Relaxed surfaces of RuNb3 (Fm-3m)

Miller indices refer to the conventional cell with roughly a = 6.5 Å. A slab's termination, or an adsorbate's site, needn't be the most stable one. Unless it was free, the lattice is the bulk crystal's, which may come from another functional.

A (110) slab (21 Nb and 7 Ru atoms), relaxed in r2SCAN:
28
Lattice="4.5475 0 0 0 6.4311 0 0 0 28.4224" pbc="T T F"
Nb 0 3.216 7.315
Nb 2.274 1.591 7.463
Nb 2.274 4.84 7.463
Ru 0 0 7.577
Ru 2.274 3.216 9.606
Nb 2.274 0 9.668
Nb 0 1.621 9.668
Nb 0 4.81 9.668
Ru 0 0 11.927
Nb 0 3.216 11.925
Nb 2.274 1.604 11.954
Nb 2.274 4.827 11.954
Nb 2.274 0 14.211
Nb 0 1.612 14.211
Ru 2.274 3.216 14.211
Nb 0 4.819 14.211
Ru 0 0 16.496
Nb 2.274 1.604 16.468
Nb 0 3.216 16.498
Nb 2.274 4.827 16.468
Nb 2.274 0 18.755
Nb 0 1.621 18.754
Ru 2.274 3.216 18.816
Nb 0 4.81 18.754
Ru 0 0 20.846
Nb 2.274 1.591 20.959
Nb 2.274 4.84 20.959
Nb 0 3.216 21.107

A (331) slab (42 Nb and 14 Ru atoms), relaxed in r2SCAN:
56
Lattice="4.5475 0 0 0 19.8219 0 0 0 25.1078" pbc="T T F"
Ru 0 19.575 7.732
Nb 2.274 18.173 7.828
Nb 0 8.222 7.991
Nb 0 16.574 8.091
Nb 2.274 6.716 8.173
Nb 0 5.178 8.598
Nb 2.274 15.078 8.604
Ru 2.274 3.634 9.042
Ru 0 13.567 9.089
Nb 0 2.106 9.17
Nb 2.274 12.057 9.291
Nb 2.274 0.553 9.475
Nb 0 10.458 9.55
Nb 2.274 8.918 9.926
Nb 0 18.749 9.988
Ru 0 7.313 10.329
Ru 2.274 17.221 10.275
Nb 2.274 5.781 10.712
Nb 0 15.662 10.727
Nb 0 4.19 11.072
Nb 2.274 14.114 11.126
Nb 2.274 2.6 11.403
Nb 0 12.511 11.476
Ru 0 1.064 11.734
Ru 2.274 10.992 11.788
Nb 0 9.389 12.134
Nb 2.274 19.308 12.137
Nb 2.274 7.824 12.554
Nb 0 17.735 12.554
Nb 0 6.26 12.974
Nb 2.274 16.163 12.971
Ru 2.274 4.657 13.32
Ru 0 14.585 13.373
Nb 0 3.138 13.632
Nb 2.274 13.049 13.705
Nb 2.274 1.535 13.981
Nb 0 11.459 14.036
Nb 2.274 9.868 14.396
Nb 0 19.809 14.381
Ru 0 8.336 14.779
Ru 2.274 18.25 14.833
Nb 0 16.722 15.12
Nb 2.274 6.731 15.182
Nb 0 5.191 15.558
Nb 2.274 15.096 15.633
Nb 2.274 3.592 15.817
Nb 0 13.543 15.938
Ru 0 2.082 16.018
Ru 2.274 12.015 16.065
Nb 2.274 0.571 16.503
Nb 0 10.471 16.51
Nb 2.274 8.933 16.935
Nb 0 18.897 17.017
Nb 0 7.427 17.117
Nb 2.274 17.298 17.28
Ru 0 15.896 17.375

A (111) slab (24 Nb and 8 Ru atoms), relaxed in r2SCAN:
32
Lattice="4.5475 0 0 0 7.8764 0 0 0 29.632" pbc="T T F"
Nb 0 2.722 7.631
Nb 2.274 1.298 8.485
Nb 0 5.23 8.451
Ru 2.274 3.934 9.272
Ru 0 7.87 9.325
Nb 2.274 6.55 10.072
Nb 0 2.632 10.21
Nb 2.274 1.304 11.091
Nb 0 5.258 11.064
Nb 2.274 3.968 12.037
Nb 0 7.856 12.031
Ru 2.274 6.562 12.936
Ru 0 2.625 12.968
Nb 2.274 1.313 13.902
Nb 0 5.249 13.898
Nb 2.274 3.946 14.822
Nb 0 7.869 14.81
Nb 0 2.625 15.73
Nb 2.274 6.565 15.734
Ru 2.274 1.313 16.664
Ru 0 5.253 16.696
Nb 2.274 3.959 17.601
Nb 0 7.847 17.595
Nb 0 2.634 18.541
Nb 2.274 6.557 18.568
Nb 2.274 1.306 19.422
Nb 0 5.264 19.559
Ru 2.274 3.945 20.307
Ru 0 0.004 20.36
Nb 0 2.64 21.147
Nb 2.274 6.585 21.181
Nb 2.274 1.216 22.001

A (211) slab (24 Nb and 8 Ru atoms), relaxed in r2SCAN:
32
Lattice="4.5475 0 0 0 11.139 0 0 0 23.9692" pbc="T T F"
Nb 0 5.69 7.443
Nb 0 2.931 7.542
Nb 0 8.338 7.59
Ru 0 0.007 7.727
Nb 2.274 1.916 8.626
Nb 2.274 4.702 8.705
Ru 2.274 7.466 8.721
Nb 2.274 10.203 8.665
Nb 0 0.94 10.015
Ru 0 3.701 9.968
Nb 0 6.435 10.04
Nb 0 9.223 10.026
Ru 2.274 0.001 11.252
Nb 2.274 2.792 11.281
Nb 2.274 5.55 11.325
Nb 2.274 8.341 11.315
Nb 0 1.876 12.644
Nb 0 4.634 12.688
Ru 0 7.425 12.717
Nb 0 10.224 12.654
Nb 2.274 0.991 13.929
Nb 2.274 9.342 13.944
Ru 2.274 3.725 14.001
Nb 2.274 6.486 13.954
Ru 0 11.099 15.249
Nb 0 2.724 15.264
Nb 0 5.51 15.343
Nb 0 8.362 15.304
Ru 2.274 7.419 16.242
Nb 2.274 4.495 16.428
Nb 2.274 10.227 16.379
Nb 2.274 1.736 16.526
